Relaxed structures from a DFT study of SiH3SiHSiH3 adsorbed on Si-terminated tetragonal MoSi2(112) precovered with 19.4 Mo per nm²

They can include metastable forms and reference structures, such as a clean host or a free molecule. Learned potentials proposed many of the starting structures, and made any amorphous part.

A slab (H7Mo48Si63), relaxed in rev-vdW-DF2 with the first 48 atoms held:
118
Lattice="12.8556 0 0 -3.222 9.6417 0 0 0 27.5" pbc="T T F"
Si 3.178 3.18 6
Si 9.606 3.18 6
Si -0.039 6.394 6
Si 6.389 6.394 6
Si 3.172 9.608 6
Si 9.6 9.608 6
Si 5.609 2.397 6.673
Si 12.036 2.397 6.673
Si 2.392 5.611 6.673
Si 8.82 5.611 6.673
Si -0.825 8.825 6.673
Si 5.603 8.825 6.673
Mo 1.581 1.583 7.321
Mo 8.009 1.583 7.321
Mo 4.793 4.797 7.321
Mo 11.22 4.797 7.321
Mo 1.576 8.011 7.321
Mo 8.004 8.011 7.321
Si 3.982 0.769 7.968
Si 10.41 0.769 7.968
Si 0.765 3.983 7.968
Si 7.193 3.983 7.968
Si 3.977 7.197 7.968
Si 10.404 7.197 7.968
Si 3.196 3.199 8.641
Si 9.624 3.199 8.641
Si -0.02 6.413 8.641
Si 6.407 6.413 8.641
Si 3.191 9.627 8.641
Si 9.619 9.627 8.641
Mo 5.597 2.385 9.289
Mo 12.024 2.385 9.289
Mo 2.38 5.599 9.289
Mo 8.808 5.599 9.289
Mo -0.836 8.813 9.289
Mo 5.591 8.813 9.289
Si 1.57 1.571 9.937
Si 7.997 1.571 9.937
Si 4.781 4.785 9.937
Si 11.209 4.785 9.937
Si 1.564 7.999 9.937
Si 7.992 7.999 9.937
Si 4 0.787 10.609
Si 10.428 0.787 10.609
Si 0.784 4.001 10.609
Si 7.212 4.001 10.609
Si 3.995 7.215 10.609
Si 10.423 7.215 10.609
Mo 3.18 3.184 11.286
Mo 9.622 3.195 11.333
Mo -0.031 6.397 11.25
Mo 6.412 6.413 11.306
Mo 3.172 9.614 11.265
Mo 9.618 9.617 11.275
Si 5.597 2.377 11.912
Si 12.026 2.395 11.915
Si 2.364 5.606 11.905
Si 8.816 5.6 11.929
Si -0.815 8.795 11.896
Si 5.588 8.819 11.925
Si 1.598 1.601 12.565
Si 7.99 1.564 12.6
Si -1.598 4.828 12.564
Si 4.802 4.801 12.555
Si 1.538 7.968 12.615
Si 8.022 8.04 12.592
Mo 3.979 7.195 13.136
Mo 4.005 0.774 13.21
Mo 10.437 0.785 13.2
Mo 0.79 4.008 13.222
Mo 7.207 4 13.189
Mo -2.41 7.221 13.198
Si 0.007 0.039 13.868
Si 3.16 9.582 13.877
Si 9.507 3.099 14.032
Si 3.235 3.193 13.99
Si 6.42 6.399 13.962
Si -0.179 6.239 14.236
Si 2.525 5.652 14.536
Si -0.838 8.912 14.524
Si -0.725 2.444 14.56
Si 5.655 2.519 14.583
Si 8.916 5.743 14.577
Si 5.876 8.936 14.729
Mo 4.823 4.834 15.115
Mo 7.868 1.486 15.188
Mo 1.624 1.627 15.173
Mo 8.198 8.159 15.188
Mo 1.475 7.997 15.254
Mo 3.978 7.714 15.786
Mo 4.197 0.89 15.931
Mo 0.859 4.176 15.937
Mo 10.731 4.335 15.912
Mo 10.419 1.298 16.048
Mo 7.486 4.183 15.976
Mo -2.205 7.137 15.998
Mo 0.06 0.166 16.522
Mo 6.237 6.846 16.568
Mo 3.346 3.174 16.849
Mo 0.115 6.444 16.838
Mo 2.703 5.827 17.021
Mo -0.699 8.955 17.047
Mo 6.17 2.27 17.224
Mo -0.685 2.626 17.225
Mo 8.836 6.097 17.355
Mo 3.057 9.415 17.398
Mo 5.641 9.45 17.365
Mo 9.18 3.438 17.544
H 1.806 3.888 17.642
Si 5.353 4.792 17.639
H 9.387 4.899 18.76
H 8.573 7.393 18.809
Si 6.959 7.625 18.751
H 6.736 9.263 18.942
H 5.895 1.962 19.049
Si 4.516 2.988 18.981
H 6.665 7.244 20.17
H 4.464 3.198 20.465

A slab (H7Mo48Si63), relaxed in rev-vdW-DF2 with the first 48 atoms held:
118
Lattice="12.8556 0 0 -3.222 9.6417 0 0 0 27.5" pbc="T T F"
Si 3.178 3.18 6
Si 9.606 3.18 6
Si -0.039 6.394 6
Si 6.389 6.394 6
Si 3.172 9.608 6
Si 9.6 9.608 6
Si 5.609 2.397 6.673
Si 12.036 2.397 6.673
Si 2.392 5.611 6.673
Si 8.82 5.611 6.673
Si -0.825 8.825 6.673
Si 5.603 8.825 6.673
Mo 1.581 1.583 7.321
Mo 8.009 1.583 7.321
Mo 4.793 4.797 7.321
Mo 11.22 4.797 7.321
Mo 1.576 8.011 7.321
Mo 8.004 8.011 7.321
Si 3.982 0.769 7.968
Si 10.41 0.769 7.968
Si 0.765 3.983 7.968
Si 7.193 3.983 7.968
Si 3.977 7.197 7.968
Si 10.404 7.197 7.968
Si 3.196 3.199 8.641
Si 9.624 3.199 8.641
Si -0.02 6.413 8.641
Si 6.407 6.413 8.641
Si 3.191 9.627 8.641
Si 9.619 9.627 8.641
Mo 5.597 2.385 9.289
Mo 12.024 2.385 9.289
Mo 2.38 5.599 9.289
Mo 8.808 5.599 9.289
Mo -0.836 8.813 9.289
Mo 5.591 8.813 9.289
Si 1.57 1.571 9.937
Si 7.997 1.571 9.937
Si 4.781 4.785 9.937
Si 11.209 4.785 9.937
Si 1.564 7.999 9.937
Si 7.992 7.999 9.937
Si 4 0.787 10.609
Si 10.428 0.787 10.609
Si 0.784 4.001 10.609
Si 7.212 4.001 10.609
Si 3.995 7.215 10.609
Si 10.423 7.215 10.609
Mo 3.188 3.191 11.268
Mo 9.61 3.18 11.273
Mo -0.029 6.406 11.278
Mo 6.397 6.406 11.283
Mo 3.174 9.607 11.286
Mo 9.609 9.627 11.306
Si 5.608 2.38 11.89
Si 12.02 2.398 11.912
Si 2.379 5.604 11.921
Si 8.813 5.6 11.896
Si -0.831 8.821 11.92
Si 5.579 8.807 11.92
Si 4.809 4.807 12.545
Si 1.59 1.613 12.594
Si 8.004 1.565 12.589
Si 11.201 4.78 12.594
Si 1.576 8.02 12.598
Si 8.005 8.022 12.597
Mo 10.409 7.207 13.146
Mo 4.005 0.81 13.214
Mo 10.42 0.79 13.19
Mo 0.778 4.037 13.214
Mo 7.252 4 13.188
Mo 3.997 7.201 13.222
Si 3.209 3.219 13.931
Si -0.043 6.396 13.897
Si 12.803 0.002 13.972
Si 9.586 3.134 14.031
Si 6.41 6.434 13.986
Si 3.122 9.533 14.038
Si 5.723 2.428 14.49
Si 8.864 5.768 14.541
Si -0.731 2.48 14.593
Si 5.666 8.848 14.574
Si 2.474 5.635 14.67
Si -0.745 9.118 14.68
Mo 4.918 4.745 15.105
Mo 1.595 1.796 15.196
Mo 11.158 4.734 15.244
Mo 1.474 7.96 15.227
Mo 8.011 8.055 15.217
Mo 7.964 1.504 15.258
Mo -1.949 7.239 15.788
Mo 10.49 0.958 15.904
Mo 7.486 4.054 15.919
Mo 4.046 1.244 16.026
Mo 4.253 7.199 16.008
Mo 0.798 4.267 16.068
Mo -2.773 9.461 16.567
Mo 3.184 3.984 16.668
Mo 3.183 9.603 16.738
Mo 9.799 3.371 16.837
Mo 5.87 2.603 17.069
Mo 8.935 6.118 17.051
Mo -0.5 2.406 17.247
Mo 6.438 6.138 17.157
Mo 2.127 6.54 17.252
Mo -0.175 9.022 17.33
Mo 5.619 9.009 17.28
Mo -0.254 6.367 17.38
Si 11.342 0.039 18.075
H 0.992 2.307 18.634
Si 1.253 0.718 18.71
H 2.905 0.529 18.864
H 11.508 1.465 18.896
H 6.152 5.987 18.891
Si 7.051 7.702 18.945
H 5.565 8.608 19.082
H 0.897 0.459 20.14
H 7.256 7.629 20.425

A slab (Mo48Si60), relaxed in rev-vdW-DF2 with the first 48 atoms held:
108
Lattice="12.8556 0 0 -3.222 9.6417 0 0 0 27.5" pbc="T T F"
Si 3.178 3.18 6
Si 9.606 3.18 6
Si -0.039 6.394 6
Si 6.389 6.394 6
Si 3.172 9.608 6
Si 9.6 9.608 6
Si 5.609 2.397 6.673
Si 12.036 2.397 6.673
Si 2.392 5.611 6.673
Si 8.82 5.611 6.673
Si -0.825 8.825 6.673
Si 5.603 8.825 6.673
Mo 1.581 1.583 7.321
Mo 8.009 1.583 7.321
Mo 4.793 4.797 7.321
Mo 11.22 4.797 7.321
Mo 1.576 8.011 7.321
Mo 8.004 8.011 7.321
Si 3.982 0.769 7.968
Si 10.41 0.769 7.968
Si 0.765 3.983 7.968
Si 7.193 3.983 7.968
Si 3.977 7.197 7.968
Si 10.404 7.197 7.968
Si 3.196 3.199 8.641
Si 9.624 3.199 8.641
Si -0.02 6.413 8.641
Si 6.407 6.413 8.641
Si 3.191 9.627 8.641
Si 9.619 9.627 8.641
Mo 5.597 2.385 9.289
Mo 12.024 2.385 9.289
Mo 2.38 5.599 9.289
Mo 8.808 5.599 9.289
Mo -0.836 8.813 9.289
Mo 5.591 8.813 9.289
Si 1.57 1.571 9.937
Si 7.997 1.571 9.937
Si 4.781 4.785 9.937
Si 11.209 4.785 9.937
Si 1.564 7.999 9.937
Si 7.992 7.999 9.937
Si 4 0.787 10.609
Si 10.428 0.787 10.609
Si 0.784 4.001 10.609
Si 7.212 4.001 10.609
Si 3.995 7.215 10.609
Si 10.423 7.215 10.609
Mo 3.191 3.195 11.267
Mo 9.606 3.179 11.278
Mo -0.029 6.41 11.278
Mo 6.398 6.404 11.27
Mo 3.182 9.612 11.272
Mo 9.609 9.619 11.273
Si 5.595 2.38 11.918
Si 12.009 2.375 11.917
Si 2.383 5.6 11.934
Si 8.808 5.589 11.907
Si -0.843 8.813 11.93
Si 5.583 8.806 11.943
Si 1.585 1.606 12.549
Si 1.591 8.03 12.538
Si 8.021 1.571 12.589
Si 4.805 4.803 12.56
Si 11.212 4.788 12.564
Si 8.017 8.023 12.567
Mo 3.988 0.803 13.241
Mo 0.759 4.027 13.18
Mo 7.224 3.996 13.212
Mo 10.434 7.196 13.192
Mo 10.432 0.777 13.253
Mo 4.01 7.21 13.257
Si 3.23 3.229 13.94
Si -0.027 6.416 13.938
Si 6.442 6.433 13.911
Si 3.191 9.621 13.927
Si 12.851 0.005 13.96
Si 9.567 3.119 14.007
Si 5.618 2.331 14.607
Si -0.803 2.417 14.556
Si 8.854 5.651 14.555
Si 2.449 5.685 14.685
Si -0.767 8.928 14.664
Si 5.597 8.75 14.758
Mo 1.598 1.743 15.105
Mo 4.932 4.829 15.134
Mo 1.625 8.075 15.098
Mo 7.965 1.511 15.204
Mo 11.164 4.744 15.176
Mo 8.112 8.017 15.154
Mo 7.331 4.002 15.934
Mo 0.75 4.204 15.927
Mo -2.201 7.214 15.937
Mo 10.606 0.759 16.061
Mo 3.843 0.967 16.202
Mo 4.013 7.109 16.272
Mo 3.127 3.907 16.597
Mo 6.463 6.774 16.578
Mo -2.579 9.6 16.571
Mo 9.736 3.214 16.744
Mo 3.042 9.584 16.76
Mo -0.636 2.376 17.099
Mo 5.518 2.548 17.094
Mo 8.91 5.7 17.097
Mo 1.609 6.354 17.239
Mo -0.104 8.274 17.186
Mo 5.366 9.416 17.27
Mo -0.757 5.613 17.547
